Relaxed surfaces of LaAu2In3 (C2/m)

Miller indices refer to the conventional cell with roughly a = 17.3 Å, b = 4.5 Å, c = 8.7 Å, beta = 120.3°. A slab's termination, or an adsorbate's site, needn't be the most stable one. Unless it was free, the lattice is the bulk crystal's, which may come from another functional.

A (100) slab (8 Au, 12 In and 4 La atoms), relaxed in r2SCAN:
24
Lattice="4.516 0 0 0 8.6447 0 0 0 29.2165" pbc="T T F"
In 2.258 2.409 8.321
In 2.258 5.697 8.326
Au 0 4.048 8.451
La 0 8.379 8.956
Au 2.258 1.1 10.912
Au 2.258 7.014 10.909
In 0 2.664 10.987
In 0 5.45 10.976
La 0 8.38 12.836
In 2.258 2.359 13.425
In 2.258 5.762 13.422
Au 0 4.06 13.841
Au 2.258 8.392 15.376
In 0 1.448 15.792
In 0 6.689 15.794
La 2.258 4.071 16.381
In 2.258 1.143 18.23
In 2.258 7.002 18.24
Au 0 2.706 18.304
Au 0 5.437 18.308
La 2.258 4.072 20.261
Au 2.258 8.404 20.766
In 0 1.398 20.896
In 0 6.754 20.89

A (201) slab (12 Au, 18 In and 6 La atoms), relaxed in r2SCAN:
36
Lattice="4.516 0 0 2.258 14.859 0 0 0 27.7637" pbc="T T F"
La 2.257 13.939 8.026
In 4.519 2.881 8.316
In 2.259 6.294 8.515
In 4.513 11.177 8.621
Au 2.261 1.269 8.821
Au 2.255 9.731 9.566
Au 4.516 5.264 10.031
Au 4.513 13.677 10.183
In 4.513 8.274 10.286
In 2.258 3.524 10.573
In 2.255 12.305 10.997
La 4.515 0.913 11.278
La 2.258 6.517 12.184
In 2.259 10.007 12.534
In 4.516 3.872 12.928
In 4.516 13.803 13.033
Au 4.517 8.595 13.202
Au 2.257 2.099 13.449
Au 2.259 12.651 14.315
Au 4.515 6.155 14.561
In 4.516 0.947 14.731
In 4.516 10.878 14.835
In 2.257 4.743 15.23
La 2.258 8.233 15.58
La 4.517 13.837 16.486
In 2.261 2.445 16.766
In 2.258 11.226 17.191
In 4.519 6.476 17.478
Au 4.519 1.074 17.581
Au 4.516 9.486 17.733
Au 2.261 5.019 18.198
Au 2.255 13.481 18.943
In 4.519 3.573 19.142
In 2.257 8.456 19.249
In 4.513 11.869 19.448
La 2.259 0.812 19.738

A (111) slab (12 Au, 18 In and 6 La atoms), relaxed in r2SCAN with the first 12 atoms held:
36
Lattice="8.9439 0 0 3.1372 9.2348 0 0 0 25.5958" pbc="T T F"
Au 1.966 2.729 11.335
In 7.819 1.109 11.529
La 8.205 4.533 12.027
In 4.955 2.987 12.114
Au 6.833 7.526 12.272
In 2.658 5.267 12.586
In 9.529 7.712 13.01
Au 5.354 5.453 13.323
In 4.095 0.757 13.482
La 3.982 8.446 13.569
In 1.231 2.635 14.067
Au 7.084 1.015 14.261
In 3.315 8.048 8.175
In 6.551 0.5 8.411
Au 3.77 0.153 8.512
La 9.497 2.147 8.605
In 3.862 2.814 9.039
Au 8.256 4.954 9.035
In 2.025 5.298 9
Au 6.541 2.937 9.773
In 8.464 7.534 9.93
La 5.215 5.886 10.039
In 2.114 0.002 10.637
Au 11.298 7.564 10.837
Au 9.833 5.415 14.758
In 6.936 3.742 14.959
La 6.972 7.092 15.557
In 3.724 5.445 15.666
Au 2.509 0.807 15.823
In 5.188 0.93 16.556
In 10.163 7.681 16.596
Au 3.931 8.024 16.56
La 8.497 1.597 16.991
Au 5.28 3.59 17.084
In 2.499 3.243 17.185
In 8.873 4.93 17.421

A (31-2) slab (16 Au, 24 In and 8 La atoms), relaxed in r2SCAN with the first 22 atoms held:
48
Lattice="8.8437 0 0 2.4134 10.7218 0 0 0 26.6234" pbc="T T F"
In 1.556 1.089 10.991
Au 9.357 3.803 11.169
Au 4.74 5.302 11.238
La 5.267 8.512 11.503
In 7.435 5.8 11.746
In 8.542 9.418 11.815
La 1.866 6.706 12.059
Au 2.393 9.917 12.323
Au 4.207 0.693 12.392
In 3.164 3.407 12.57
In 7.663 1.691 12.679
In 4.747 5.918 13.944
In 9.247 4.202 14.053
Au 8.204 6.916 14.231
Au 3.587 8.414 14.3
La 1.7 0.903 14.565
In 6.282 8.913 14.808
In 4.975 1.809 14.877
La 9.557 9.819 15.121
Au 7.671 2.308 15.385
Au 3.054 3.806 15.454
In 2.01 6.52 15.632
In 7.49 0.154 7.588
In 4.785 8.609 7.776
Au 1.427 0.491 8.335
Au 5.901 2.27 8.281
In 8.662 2.923 8.381
La 6.247 5.497 8.492
In 9.566 5.905 8.772
In 6.772 10.7 8.969
La 3.031 3.374 9.061
Au 3.378 6.62 9.182
Au 7.823 7.991 9.525
In 2.099 9.077 9.611
In 5.864 2.792 10.93
In 6.547 4.817 15.693
In 3.88 9.254 17.012
Au 7.001 10.34 17.099
Au 9.033 0.989 17.442
La 9.379 4.235 17.563
In 8.051 7.631 17.655
In 2.845 1.704 17.852
La 6.163 2.112 18.131
In 3.749 4.686 18.243
Au 6.509 5.339 18.343
Au 2.139 7.118 18.288
In 10.039 9.722 18.848
In 4.92 7.455 19.036
